Relaxed surfaces of Nd2AlMoO6 (P21/c)

Miller indices refer to the conventional cell with roughly a = 5.5 Å, b = 5.5 Å, c = 9.5 Å, beta = 125.2°. A slab's termination, or an adsorbate's site, needn't be the most stable one. Unless it was free, the lattice is the bulk crystal's, which may come from another functional.

A (010) slab (4 Al, 4 Mo, 8 Nd and 24 O atoms), relaxed in r2SCAN:
40
Lattice="5.4613 0 0 0.0344 7.7806 0 0 0 26.3726" pbc="T T F"
O 3.676 3.746 7.971
O 3.742 0.122 8.158
O 0.424 1.772 8.778
Nd 2.857 5.84 8.77
Mo 5.388 3.793 8.947
Al 5.273 0.073 9.143
Nd 2.728 1.923 9.14
O 5.16 5.925 9.092
O 1.533 7.451 10.028
O 1.7 4.253 10.208
O 4.459 0.362 10.721
O 4.43 3.619 10.721
Nd 0.163 5.817 11.483
O 2.319 2.065 11.586
Mo 2.725 0.025 11.775
Al 2.765 3.888 11.752
O 3.237 5.743 11.852
Nd 5.464 1.966 12.122
O 1.232 4.225 12.891
O 1.107 7.417 13.042
O 3.82 3.526 13.33
O 3.945 0.335 13.482
Nd 2.75 5.856 14.251
O 0.489 1.853 14.52
Mo 5.473 3.915 14.597
Al 0.051 7.778 14.621
O 5.067 5.955 14.786
Nd 2.876 1.926 14.89
O 1.746 4.252 15.652
O 1.716 7.51 15.652
O 4.414 0.363 16.164
O 4.246 3.561 16.345
Al 2.559 3.964 17.23
Nd 5.476 5.814 17.232
O 2.412 2.035 17.281
Mo 2.675 7.684 17.426
Nd 0.109 1.95 17.603
O 3.172 5.662 17.595
O 1.029 4.012 18.215
O 0.962 7.637 18.401

A (11-3) slab (16 Al, 16 Mo, 32 Nd and 96 O atoms), relaxed in r2SCAN:
160
Lattice="13.4385 0 0 4.5328 12.8506 0 0 0 26.1731" pbc="T T F"
O 14.257 5.094 7.881
O 9.804 11.52 7.881
O 9.651 2.023 7.964
O 5.198 8.448 7.964
O 1.477 0.745 8.102
O 5.978 3.991 8.125
O 10.462 7.17 8.102
O 14.964 10.416 8.125
O 12.427 1.43 8.572
O 7.975 7.855 8.572
Nd 1.046 2.956 8.807
Nd 10.031 9.382 8.807
Mo 11.124 2.932 8.912
Nd 12.321 6.118 8.88
Mo 15.533 6.236 8.898
Mo 6.671 9.358 8.912
Nd 7.868 12.543 8.88
Mo 11.08 12.662 8.898
O 5.089 1.378 9
O 3.669 4.847 8.996
Nd 5.534 6.324 8.982
O 14.074 7.803 9
O 12.655 11.272 8.996
Nd 14.519 12.75 8.982
Al 0.113 0.05 9.108
Al 4.668 3.217 9.09
Nd 7.921 3.265 9.07
Al 9.098 6.476 9.108
Al 13.654 9.643 9.09
Nd 3.468 9.691 9.07
O 9.956 4.77 9.282
O 5.503 11.195 9.282
O 7.595 5.616 9.897
O 16.581 12.041 9.897
O 3.031 2.622 10.036
O 12.017 9.048 10.036
O 7.837 1.156 10.144
O 3.384 7.581 10.144
O 12.748 3.826 10.154
O 8.295 10.251 10.154
O 10.417 2.216 10.645
O 5.964 8.641 10.645
O 0.686 0.747 10.681
O 5.488 3.52 10.689
O 14.918 5.518 10.686
O 9.672 7.172 10.681
O 14.473 9.945 10.689
O 10.465 11.943 10.686
O 12.395 6.275 11.229
O 7.943 12.701 11.229
Nd 5.572 1.324 11.565
Nd 3.413 4.521 11.617
O 5.182 6.202 11.627
Nd 14.558 7.749 11.565
Nd 12.399 10.946 11.617
O 14.167 12.627 11.627
Mo 2.277 1.563 11.721
Al 8.933 1.554 11.681
O 8.288 3.368 11.711
Mo 6.77 4.803 11.699
Al 13.434 4.751 11.699
Al 4.48 7.98 11.681
Mo 11.263 7.988 11.721
O 3.835 9.794 11.711
Al 8.981 11.176 11.699
Mo 15.756 11.228 11.699
Nd 10.057 4.964 11.797
Nd 5.604 11.389 11.797
Nd 12.352 1.781 11.881
Nd 7.899 8.207 11.881
O 14.522 3.25 12.156
O 10.069 9.675 12.156
O 12.013 4.025 12.73
O 7.56 10.451 12.73
O 7.515 1.061 12.839
O 3.063 7.486 12.839
O 3.841 2.3 12.937
O 7.955 6.06 12.916
O 12.827 8.725 12.937
O 16.94 12.485 12.916
O 14.13 5.681 13.238
O 9.677 12.106 13.238
O 1.47 0.499 13.334
O 10.019 1.923 13.255
O 10.456 6.924 13.334
O 5.566 8.349 13.255
O 5.958 3.958 13.442
O 14.944 10.383 13.442
O 3.451 4.733 14.017
O 12.437 11.159 14.018
Nd 5.619 6.202 14.291
Nd 14.605 12.627 14.291
Nd 7.914 3.02 14.377
Nd 3.461 9.445 14.377
Al 0.053 0.003 14.493
O 12.79 1.781 14.549
Al 4.538 3.231 14.475
Mo 11.202 3.178 14.472
O 9.683 4.615 14.464
Al 9.038 6.428 14.493
Mo 15.696 6.42 14.452
O 8.338 8.206 14.549
Mo 6.749 9.603 14.472
Al 13.524 9.656 14.475
O 5.23 11.04 14.464
Mo 11.243 12.845 14.452
Nd 3.413 0.232 14.61
Nd 14.559 3.459 14.557
Nd 12.399 6.658 14.61
Nd 10.106 9.885 14.557
O 5.577 1.707 14.943
O 14.563 8.132 14.943
O 8.301 0.808 15.491
O 3.056 2.466 15.49
O 12.485 4.46 15.484
O 7.552 5.767 15.526
O 3.848 7.234 15.491
O 12.041 8.891 15.49
O 8.032 10.885 15.484
O 16.538 12.192 15.526
O 1.149 0.401 16.029
O 5.225 4.155 16.02
O 10.135 6.827 16.029
O 14.211 10.58 16.02
O 14.94 5.358 16.136
O 10.487 11.783 16.136
O 10.377 2.367 16.276
O 5.924 8.792 16.276
O 8.017 3.212 16.89
O 3.564 9.638 16.89
Al 8.875 1.506 17.064
Nd 10.053 4.715 17.102
Al 13.303 4.764 17.084
Al 4.422 7.931 17.064
Nd 5.6 11.141 17.102
Al 8.851 11.189 17.084
O 3.897 0.177 17.173
Nd 12.436 1.657 17.191
O 14.302 3.134 17.182
O 12.883 6.602 17.173
Nd 7.983 8.082 17.191
O 9.849 9.559 17.182
Mo 2.437 1.745 17.276
Nd 5.651 1.863 17.293
Mo 6.85 5.048 17.261
Mo 11.423 8.171 17.276
Nd 14.636 8.288 17.293
Mo 15.836 11.474 17.261
Nd 3.489 5.024 17.364
Nd 12.475 11.45 17.364
O 9.999 0.127 17.599
O 5.546 6.553 17.599
O 11.993 3.99 18.049
O 7.54 10.415 18.049
O 7.51 0.811 18.07
O 3.058 7.236 18.07
O 8.324 5.958 18.208
O 17.309 12.383 18.208
O 3.721 2.884 18.29
O 12.707 9.31 18.29

A (10-1) slab (8 Al, 8 Mo, 16 Nd and 48 O atoms), relaxed in r2SCAN:
80
Lattice="7.7807 0 0 0 11.1869 0 0 0 26.1126" pbc="T T F"
O 7.664 0.946 7.958
O 7.664 6.539 7.958
O 4.061 1.035 8.178
O 4.061 6.629 8.178
O 2.061 2.678 8.644
O 2.061 8.271 8.644
Nd 1.964 0.241 8.921
Mo 0.027 2.682 8.906
Nd 5.84 5.437 8.902
Nd 1.964 5.835 8.921
Mo 0.027 8.276 8.906
Nd 5.84 11.031 8.902
Al 3.85 2.596 9.124
Al 3.85 8.189 9.124
O 5.677 2.998 9.209
O 5.677 8.592 9.209
O 3.558 4.336 9.998
O 3.558 9.93 9.998
O 0.33 4.498 10.169
O 0.33 10.092 10.169
O 0.294 1.697 10.652
O 3.603 1.768 10.707
O 0.294 7.29 10.652
O 3.603 7.362 10.707
O 5.934 0.181 11.181
O 5.934 5.775 11.181
Nd 1.911 3.147 11.618
Nd 1.911 8.74 11.618
Mo 3.905 0.001 11.708
Al 7.765 0.015 11.687
Nd 5.833 2.585 11.705
Mo 3.905 5.595 11.708
Al 7.765 5.608 11.687
Nd 5.833 8.178 11.705
O 1.836 5.524 12.145
O 1.836 11.118 12.145
O 7.388 4.05 12.749
O 7.388 9.643 12.749
O 4.28 3.921 12.926
O 4.28 9.515 12.926
O 7.403 1.125 13.185
O 7.403 6.719 13.185
O 4.293 1.252 13.364
O 4.293 6.846 13.364
O 2.066 2.727 13.965
O 2.066 8.321 13.965
Al 3.917 2.812 14.426
Mo 7.779 2.796 14.406
Nd 5.849 5.381 14.408
Al 3.917 8.406 14.426
Mo 7.779 8.39 14.406
Nd 5.849 10.975 14.408
Nd 1.992 0.35 14.493
Nd 1.992 5.943 14.493
O 5.749 2.978 14.927
O 5.749 8.571 14.927
O 0.302 4.564 15.405
O 0.302 10.158 15.405
O 3.609 4.495 15.46
O 3.609 10.088 15.46
O 3.572 1.703 15.944
O 3.572 7.296 15.944
O 0.345 1.541 16.115
O 0.345 7.134 16.115
O 6.006 0.198 16.895
O 6.006 5.792 16.895
Al 0.052 5.392 16.988
Al 0.052 10.985 16.988
Nd 5.842 2.64 17.207
Nd 1.938 3.036 17.2
Mo 3.872 5.482 17.208
Nd 5.842 8.234 17.207
Nd 1.938 8.629 17.2
Mo 3.872 11.075 17.208
O 1.84 5.478 17.474
O 1.84 11.072 17.474
O 7.622 3.831 17.934
O 7.622 9.424 17.934
O 4.018 3.744 18.153
O 4.018 9.337 18.153
